Relaxed structures: P-3m1 MgCl2(0001) on C2/c ZnSiO3(110)

6 cells of MgCl2(0001) on 2 of ZnSiO3(110), with [11-20] along [1-12]; the film is strained by +2.6% and −2.6% in the plane and +0.0% along its normal. The learned potential PET-MAD placed the film on the substrate, for up to three pairs of terminations. DFT then relaxed up to 6 Å on each side of the interface, with the rest of the substrate held and the rest of the film rigid, and the same atoms of each slab alone.

The interface (48 Cl, 24 Mg, 72 O, 24 Si and 24 Zn atoms), relaxed in r2SCAN+rVV10:
192
Lattice="3.5407 6.426 0 -7.0266 6.426 0 0 0 56" pbc="T T F"
O -4.948 5.266 7.271
O 0.336 5.266 7.271
O 0.412 2.439 7.774
O -1.331 8.865 7.774
Zn -5.601 6.942 7.914
Zn -0.317 6.942 7.914
Si 0.43 4.017 8.245
Si -1.313 10.443 8.245
O -2.005 6.35 8.694
O 3.279 6.35 8.694
Zn -0.992 1.724 8.944
Zn -2.735 8.149 8.944
O -0.942 3.978 9.247
O -2.685 10.404 9.247
O -3.572 4.188 9.264
O 1.712 4.188 9.264
O -4.492 7.514 9.477
O 0.792 7.514 9.477
Si -2.2 5.01 9.557
Si -3.943 11.436 9.557
O 0.555 2.017 10.976
Si -4.939 7.824 10.998
Si 0.344 7.825 10.998
O -1.188 8.443 10.976
O -2.309 5.383 11.131
O -4.052 11.809 11.131
O -2.068 2.472 11.516
O -3.811 8.898 11.516
Zn -3.911 4.825 11.968
Zn 1.372 4.825 11.968
Si -0.554 2.445 12.128
O -4.918 6.607 12.08
O 0.366 6.607 12.08
Si -2.297 8.871 12.128
O -0.184 3.924 12.633
O -1.927 10.35 12.633
Zn -1.266 5.697 12.842
Zn -3.009 12.123 12.842
O -0.499 1.278 13.261
O -2.242 7.704 13.261
O -2.932 5.031 13.759
O 2.351 5.031 13.759
Zn -3.908 7.038 14.177
Zn 1.376 7.038 14.177
O -4.99 8.811 14.386
O 0.294 8.811 14.386
O -5.574 6.125 14.847
O -0.291 6.125 14.847
Si -2.938 3.879 14.913
Si -4.681 10.305 14.913
Zn 0.477 1.469 15.03
Zn -1.266 7.895 15.03
O -1.471 3.898 15.628
O -3.214 10.325 15.628
O -2.826 7.255 15.949
O 2.457 7.255 15.949
O -4.113 4.26 15.988
O 1.17 4.26 15.988
Si -0.296 4.975 16.005
Si -2.039 11.401 16.005
Si -1.392 1.363 17.44
Si -3.135 7.789 17.44
O -5.889 5.509 17.496
O -0.605 5.509 17.496
O -4.602 8.504 17.457
O 0.682 8.504 17.457
O -0.217 2.44 17.817
O -1.96 8.866 17.817
Zn -2.165 4.87 18.415
Zn -3.908 11.296 18.415
Si 1.25 2.46 18.532
Si -0.493 8.886 18.532
O -3.14 6.64 18.598
O 2.143 6.64 18.598
O -3.725 3.953 19.059
O 1.559 3.953 19.059
Zn -4.807 5.726 19.268
Zn 0.477 5.726 19.268
O -5.782 7.733 19.686
O -0.499 7.733 19.686
O -1.19 5.06 20.185
O -2.933 11.486 20.185
Zn -0.422 0.641 20.603
Zn -2.165 7.068 20.603
O -1.528 2.424 20.825
O -3.275 8.847 20.823
Si -1.142 3.901 21.326
Si -2.885 10.323 21.324
O -3.806 6.162 21.372
O 1.481 6.163 21.372
Zn -4.819 7.934 21.479
Zn 0.468 7.937 21.474
O 0.372 3.871 21.944
O -1.366 10.287 21.932
O -6.425 7.364 22.318
O -1.132 7.355 22.311
O -2.247 4.34 22.479
Si -3.786 4.943 22.454
Si 1.505 4.947 22.457
O -3.987 10.763 22.478
Si 0.485 1.352 23.88
Si -1.25 7.768 23.872
O -4.232 5.262 23.976
O 1.063 5.267 23.981
O 0.107 8.622 24.145
O -2.52 8.787 24.145
O -0.777 2.385 24.161
O -5.181 8.625 24.151
Zn -0.701 4.654 24.49
Zn -2.449 11.098 24.515
O -1.418 6.45 24.776
O -6.732 6.462 24.784
Si -3.881 8.762 25.147
Si -2.149 2.358 25.154
O -2.118 3.928 25.648
Zn -3.093 5.811 25.57
Zn 2.157 5.837 25.576
O -3.845 10.334 25.647
O -3.805 7.498 26.107
O 1.475 7.544 26.14
Cl -0.405 2.536 28.43
Cl 1.326 5.631 28.419
Cl -2.224 5.737 28.424
Cl -0.496 8.977 28.398
Cl -5.75 5.736 28.458
Cl -3.974 9.007 28.591
Mg 1.311 7.862 29.649
Mg -0.46 4.618 29.821
Mg -3.993 4.653 29.817
Mg -2.213 7.886 29.831
Mg -5.724 7.878 29.861
Mg -3.948 11.077 29.914
Cl -2.232 3.543 31.138
Cl -0.422 6.788 31.113
Cl -3.96 6.767 31.208
Cl 3.032 6.815 31.163
Cl -2.166 10.011 31.25
Cl 1.273 3.591 31.261
Cl -3.979 4.742 34.299
Cl -0.457 4.742 34.299
Cl -5.731 7.955 34.299
Cl -2.209 7.955 34.299
Cl 1.313 7.955 34.299
Cl -3.961 11.168 34.299
Mg -0.468 0.453 35.668
Mg -2.22 3.666 35.668
Mg 1.302 3.666 35.668
Mg -3.972 6.879 35.668
Mg -0.45 6.879 35.668
Mg -2.202 10.092 35.668
Cl -0.461 2.589 37.034
Cl -5.736 5.802 37.034
Cl -2.213 5.802 37.034
Cl 1.309 5.802 37.034
Cl -3.966 9.015 37.034
Cl -0.443 9.015 37.034
Cl -3.979 4.742 40.141
Cl -0.457 4.742 40.141
Cl -5.731 7.955 40.141
Cl -2.209 7.955 40.141
Cl 1.313 7.955 40.141
Cl -3.961 11.168 40.141
Mg -0.468 0.453 41.51
Mg -2.22 3.666 41.51
Mg 1.302 3.666 41.51
Mg -3.972 6.879 41.51
Mg -0.45 6.879 41.51
Mg -2.202 10.092 41.51
Cl -0.461 2.589 42.877
Cl -5.736 5.802 42.877
Cl -2.213 5.802 42.877
Cl 1.309 5.802 42.877
Cl -3.966 9.015 42.877
Cl -0.443 9.015 42.877
Cl -3.982 4.682 45.967
Cl -0.46 4.682 45.967
Cl -5.734 7.895 45.967
Cl -2.212 7.895 45.967
Cl 1.31 7.895 45.967
Cl -3.964 11.108 45.967
Mg -2.224 3.605 47.332
Mg 1.299 3.605 47.332
Mg -3.976 6.818 47.332
Mg -0.454 6.818 47.332
Mg 3.069 6.818 47.332
Mg -2.206 10.031 47.332
Cl -0.463 2.529 48.71
Cl -5.737 5.742 48.71
Cl -2.215 5.742 48.71
Cl 1.307 5.742 48.71
Cl -3.967 8.955 48.71
Cl -0.445 8.955 48.71

The strained slab of P-3m1 MgCl2(0001) alone (48 Cl and 24 Mg atoms), relaxed in r2SCAN+rVV10:
72
Lattice="3.5407 6.426 0 -7.0266 6.426 0 0 0 33.6" pbc="T T F"
Cl -0.457 2.52 6.659
Cl -5.735 5.732 6.661
Cl -2.208 5.733 6.662
Cl 1.31 5.732 6.66
Cl -3.963 8.949 6.655
Cl -0.443 8.948 6.656
Mg -3.975 4.659 8.037
Mg -0.454 4.658 8.038
Mg -5.726 7.871 8.035
Mg -2.206 7.873 8.035
Mg 1.315 7.872 8.034
Mg -3.959 11.086 8.038
Cl -2.216 3.577 9.404
Cl 1.307 3.576 9.402
Cl -3.967 6.791 9.402
Cl -0.445 6.791 9.4
Cl 3.077 6.794 9.399
Cl -2.198 10.005 9.402
Cl -3.972 4.742 12.534
Cl -0.45 4.742 12.534
Cl -5.724 7.955 12.534
Cl -2.202 7.955 12.534
Cl 1.321 7.955 12.534
Cl -3.954 11.168 12.534
Mg -0.461 0.452 13.903
Mg -2.213 3.665 13.903
Mg 1.31 3.665 13.903
Mg -3.965 6.878 13.903
Mg -0.443 6.878 13.903
Mg -2.195 10.092 13.903
Cl -0.454 2.588 15.269
Cl -5.729 5.801 15.269
Cl -2.206 5.801 15.269
Cl 1.316 5.801 15.269
Cl -3.959 9.014 15.269
Cl -0.436 9.014 15.269
Cl -3.972 4.742 18.376
Cl -0.45 4.742 18.376
Cl -5.724 7.955 18.376
Cl -2.202 7.955 18.376
Cl 1.321 7.955 18.376
Cl -3.954 11.168 18.376
Mg -0.461 0.452 19.745
Mg -2.213 3.665 19.745
Mg 1.31 3.665 19.745
Mg -3.965 6.878 19.745
Mg -0.443 6.878 19.745
Mg -2.195 10.092 19.745
Cl -0.454 2.588 21.111
Cl -5.729 5.801 21.111
Cl -2.206 5.801 21.111
Cl 1.316 5.801 21.111
Cl -3.959 9.014 21.111
Cl -0.436 9.014 21.111
Cl -3.975 4.681 24.202
Cl -0.453 4.681 24.202
Cl -5.727 7.894 24.202
Cl -2.205 7.894 24.202
Cl 1.317 7.894 24.202
Cl -3.957 11.107 24.202
Mg -2.217 3.604 25.567
Mg 1.306 3.604 25.567
Mg -3.969 6.817 25.567
Mg -0.446 6.817 25.567
Mg 3.076 6.817 25.567
Mg -2.199 10.03 25.567
Cl -0.456 2.528 26.945
Cl -5.73 5.741 26.945
Cl -2.208 5.741 26.945
Cl 1.314 5.741 26.945
Cl -3.96 8.954 26.945
Cl -0.438 8.954 26.945
